Relaxed structures: P-3m1 MgBr2(0001) on R-3 La4Ti3O12(0001)

7 cells of MgBr2(0001) on 3 of La4Ti3O12(0001), with [5-4-10] along [10-10]; the film is strained by −5.0% and −5.0% in the plane and +3.6% along its normal. The learned potential PET-MAD placed the film on the substrate, for up to three pairs of terminations. DFT then relaxed up to 6 Å on each side of the interface, with the rest of the substrate held and the rest of the film rigid, and the same atoms of each slab alone.

The interface (42 Br, 36 La, 21 Mg, 108 O and 27 Ti atoms), relaxed in r2SCAN+rVV10:
234
Lattice="0 9.6121 0 -8.3244 -4.8061 0 0 0 57.6" pbc="T T F"
O -7.151 -3.61 7.329
O -5.1 -1.613 7.328
La -2.775 -1.595 7.298
O -7.169 0.423 7.327
O -1.62 0.423 7.327
O -4.377 1.196 7.329
O -7.875 3.193 7.328
La -5.55 3.211 7.298
O -2.325 3.193 7.328
La 0 3.211 7.298
O -4.394 5.229 7.327
O -1.602 6.003 7.329
Ti -5.551 -3.203 8.108
Ti -2.776 1.603 8.108
Ti -0.001 6.41 8.108
La -5.551 0.001 9.235
La -0.001 0.001 9.235
La -2.776 4.807 9.235
O -6.79 -2.079 9.441
O -3.133 -0.038 9.438
O -6.735 2.112 9.447
O -1.185 2.112 9.447
O -4.015 2.727 9.441
O -5.908 4.768 9.438
O -0.358 4.768 9.438
O -3.96 6.918 9.447
O -1.24 7.533 9.441
Ti -2.774 -1.602 10.579
Ti -5.549 3.204 10.579
Ti 0 3.204 10.579
O -7.986 -3.192 11.633
O -4.315 -1.093 11.636
O -7.105 -0.512 11.625
O -1.555 -0.512 11.625
O -5.211 1.615 11.633
O -7.09 3.713 11.636
O -1.54 3.713 11.636
O -4.33 4.294 11.625
O -2.436 6.421 11.633
La -5.55 -3.204 11.732
La -2.775 1.602 11.732
La 0 6.408 11.732
Ti -5.55 0 12.915
Ti 0 0 12.915
Ti -2.775 4.806 12.915
O -5.916 -1.638 13.731
O -3.948 0.502 13.731
O -6.785 1.136 13.731
O -1.236 1.136 13.731
O -3.141 3.168 13.731
O -6.723 5.308 13.731
O -1.173 5.308 13.731
O -4.01 5.942 13.731
O -0.366 7.974 13.731
La -2.775 -1.602 14.033
La -5.55 3.204 14.033
La 0 3.204 14.033
La -5.55 -3.204 15.731
La -2.775 1.602 15.731
La 0 6.408 15.731
O -7.958 -3.168 16.033
O -4.314 -1.136 16.033
O -7.151 -0.502 16.033
O -1.602 -0.502 16.033
O -5.183 1.638 16.033
O -7.089 3.67 16.033
O -1.539 3.67 16.033
O -4.377 4.304 16.033
O -2.409 6.444 16.033
Ti -5.55 0 16.849
Ti 0 0 16.849
Ti -2.775 4.806 16.849
La -2.775 -1.602 18.033
La -5.55 3.204 18.033
La 0 3.204 18.033
O -5.87 -1.604 18.15
O -4 0.525 18.15
O -6.778 1.079 18.15
O -1.229 1.079 18.15
O -3.095 3.202 18.15
O -6.775 5.331 18.15
O -1.226 5.331 18.15
O -4.004 5.885 18.15
O -0.32 8.008 18.15
Ti -5.55 -3.204 19.229
Ti -2.775 1.602 19.229
Ti 0 6.408 19.229
O -7.096 -2.681 20.309
O -4.324 -2.127 20.309
O -8.004 0.002 20.309
O -2.454 0.002 20.309
O -4.321 2.125 20.309
O -7.099 2.679 20.309
O -1.549 2.679 20.309
O -5.229 4.808 20.309
O -1.546 6.931 20.309
La -5.55 0 20.426
La 0 0 20.426
La -2.775 4.806 20.426
Ti -2.775 -1.602 21.609
Ti -5.55 3.204 21.609
Ti 0 3.204 21.609
O -6.723 -1.1 22.425
O -4.01 -0.466 22.425
O -5.916 1.566 22.425
O -0.366 1.566 22.425
O -3.948 3.706 22.425
O -6.785 4.34 22.425
O -1.236 4.34 22.425
O -3.141 6.372 22.425
O -1.173 8.512 22.425
La -5.55 -3.204 22.727
La -2.775 1.602 22.727
La 0 6.408 22.727
La -5.55 0 24.425
La 0 0 24.425
La -2.775 4.806 24.425
O -7.089 -2.738 24.727
O -4.377 -2.104 24.727
O -7.958 0.036 24.727
O -2.409 0.036 24.727
O -4.314 2.068 24.727
O -7.151 2.702 24.727
O -1.602 2.702 24.727
O -5.183 4.842 24.727
O -1.539 6.874 24.727
Ti -2.775 -1.602 25.543
Ti -5.55 3.204 25.543
Ti 0 3.204 25.543
La -5.551 -3.204 26.732
La -2.775 1.602 26.733
La 0.001 6.408 26.734
O -6.767 -1.082 26.836
O -4.003 -0.516 26.84
O -5.876 1.597 26.839
O -0.326 1.597 26.838
O -3.996 3.725 26.839
O -6.779 4.295 26.834
O -1.23 4.291 26.837
O -3.105 6.4 26.834
O -1.219 8.53 26.839
Ti -5.551 0 27.887
Ti -8.323 4.805 27.885
Ti -2.775 4.808 27.884
O -7.134 -3.721 29.022
O -5.207 -1.572 29.022
O -7.089 0.485 29.013
O -1.531 0.489 29.015
O -4.36 1.083 29.019
O -7.97 3.231 29.012
O -2.434 3.235 29.017
O -4.309 5.296 29.022
O -1.584 5.897 29.009
La -2.774 -1.598 29.205
La -5.546 3.202 29.21
La -0.003 3.204 29.207
Ti -8.322 1.601 30.346
Ti -5.551 -3.202 30.356
Ti -2.775 1.604 30.353
O -3.206 0.011 31.141
O -6.724 1.991 31.146
O -1.178 2.021 31.139
O -3.933 2.774 31.148
O -0.464 4.827 31.142
O -1.14 7.599 31.134
O -6.701 -2.024 31.155
La -5.54 -0.007 31.182
La 0 0.008 31.174
O -5.995 4.824 31.155
La -2.784 4.808 31.169
O -3.954 6.82 31.154
Br -5.432 -3.101 34.337
Br -7.8 -0.365 34.3
Br -4.243 0.341 34.342
Br -0.68 1.019 34.346
Br -6.617 3.093 34.297
Br -1.883 7.194 34.303
Br -3.049 3.758 34.353
Mg -8.207 1.71 35.839
Mg -5.844 -1.052 35.901
Mg -2.254 -0.386 35.902
Mg -4.677 2.396 35.903
Mg -1.046 3.102 35.908
Mg -6.996 5.127 35.898
Mg -3.454 5.852 35.905
Br -2.659 1.706 37.434
Br -7.419 -2.425 37.477
Br -3.853 -1.714 37.482
Br -6.242 1.019 37.458
Br -5.023 4.451 37.477
Br -1.46 5.151 37.456
Br -0.272 8.56 37.457
Br -5.43 -3.099 40.776
Br -7.808 -0.353 40.776
Br -4.24 0.334 40.776
Br -0.673 1.02 40.776
Br -6.619 3.08 40.776
Br -3.051 3.767 40.776
Br -1.862 7.2 40.776
Mg -5.826 -1.039 42.34
Mg -2.258 -0.353 42.34
Mg -8.204 1.707 42.34
Mg -4.637 2.393 42.34
Mg -1.069 3.08 42.34
Mg -7.015 5.14 42.34
Mg -3.448 5.826 42.34
Br -7.411 -2.413 43.902
Br -3.844 -1.727 43.902
Br -6.222 1.02 43.902
Br -2.655 1.706 43.902
Br -5.033 4.452 43.902
Br -1.465 5.139 43.902
Br -0.276 8.572 43.902
Br -5.427 -3.101 47.219
Br -7.805 -0.355 47.219
Br -4.237 0.332 47.219
Br -0.67 1.018 47.219
Br -6.616 3.078 47.219
Br -3.048 3.765 47.219
Br -1.859 7.198 47.219
Mg -5.821 -1.04 48.783
Mg -2.254 -0.353 48.783
Mg -8.2 1.707 48.783
Mg -4.632 2.393 48.783
Mg -1.065 3.08 48.783
Mg -7.011 5.14 48.783
Mg -3.443 5.826 48.783
Br -7.408 -2.415 50.355
Br -3.841 -1.729 50.355
Br -6.219 1.018 50.355
Br -2.651 1.704 50.355
Br -5.03 4.451 50.355
Br -1.462 5.137 50.355
Br -0.273 8.57 50.355

The strained slab of P-3m1 MgBr2(0001) alone (42 Br and 21 Mg atoms), relaxed in r2SCAN+rVV10:
63
Lattice="0 9.6121 0 -8.3244 -4.8061 0 0 0 30.24" pbc="T T F"
Br -5.416 -3.081 7.113
Br -7.794 -0.336 7.115
Br -4.226 0.35 7.115
Br -0.659 1.037 7.115
Br -6.604 3.096 7.114
Br -3.037 3.783 7.113
Br -1.848 7.216 7.116
Mg -5.813 -1.021 8.686
Mg -2.246 -0.334 8.686
Mg -8.191 1.726 8.686
Mg -4.624 2.412 8.685
Mg -1.056 3.1 8.684
Mg -7.002 5.159 8.684
Mg -3.434 5.844 8.681
Br -7.397 -2.396 10.247
Br -3.83 -1.71 10.248
Br -6.208 1.037 10.248
Br -2.64 1.724 10.248
Br -5.018 4.47 10.246
Br -1.451 5.156 10.247
Br -0.262 8.589 10.248
Br -5.414 -3.085 13.549
Br -7.792 -0.339 13.549
Br -4.225 0.348 13.549
Br -0.657 1.034 13.549
Br -6.603 3.094 13.549
Br -3.036 3.781 13.549
Br -1.847 7.213 13.549
Mg -5.81 -1.026 15.113
Mg -2.243 -0.339 15.113
Mg -8.189 1.721 15.113
Mg -4.621 2.407 15.113
Mg -1.054 3.094 15.113
Mg -7 5.154 15.113
Mg -3.432 5.84 15.113
Br -7.396 -2.4 16.675
Br -3.828 -1.713 16.675
Br -6.207 1.033 16.675
Br -2.639 1.72 16.675
Br -5.017 4.466 16.675
Br -1.45 5.153 16.675
Br -0.261 8.586 16.675
Br -5.411 -3.087 19.992
Br -7.789 -0.341 19.992
Br -4.222 0.346 19.992
Br -0.654 1.032 19.992
Br -6.6 3.092 19.992
Br -3.033 3.778 19.992
Br -1.843 7.211 19.992
Mg -5.806 -1.026 21.556
Mg -2.238 -0.339 21.556
Mg -8.184 1.721 21.556
Mg -4.617 2.407 21.556
Mg -1.049 3.094 21.556
Mg -6.995 5.154 21.556
Mg -3.427 5.84 21.556
Br -7.393 -2.401 23.128
Br -3.825 -1.715 23.128
Br -6.203 1.032 23.128
Br -2.636 1.718 23.128
Br -5.014 4.464 23.128
Br -1.447 5.151 23.128
Br -0.257 8.584 23.128
